Relaxed point defects in HoNiCuSi2 (P4/nmm)

Each is one defect in a periodic cell, named by the atoms that it adds and removes. Nearby atoms may have rearranged, and its site needn't be the most stable one. Unless it was free, the lattice is the bulk crystal's, which may come from another functional.

One interstitial H atom (Cu4HHo4Ni4Si8), relaxed in r2SCAN with the lattice free:
21
Lattice="-3.9374 -3.9414 0 -7.8748 0 0 19.6871 0 -9.7083" pbc="T T T"
Si 10.917 -0.986 -8.588
Si 14.854 -0.996 -8.588
Ho 5.006 -2.962 -7.377
Ho 8.952 -2.962 -7.377
Si 6.979 -0.991 -6.22
Si 10.917 -0.991 -6.22
Cu 3.042 -2.962 -4.909
Cu 6.979 -2.962 -4.91
Cu 5.01 -0.991 -4.906
Cu 8.948 -0.991 -4.906
Si -2.863 -2.962 -3.596
Si 1.071 -2.962 -3.596
Ho -0.896 -0.966 -2.456
Ho 3.042 -1.017 -2.456
H -0.896 -2.962 -1.576
Si -6.75 -2.962 -1.2
Si -2.917 -2.962 -1.2
Ni -6.802 -0.991 -0.058
Ni -2.864 -0.991 -0.058
Ni -8.771 -2.962 -0.04
Ni -4.833 -2.962 -0.018
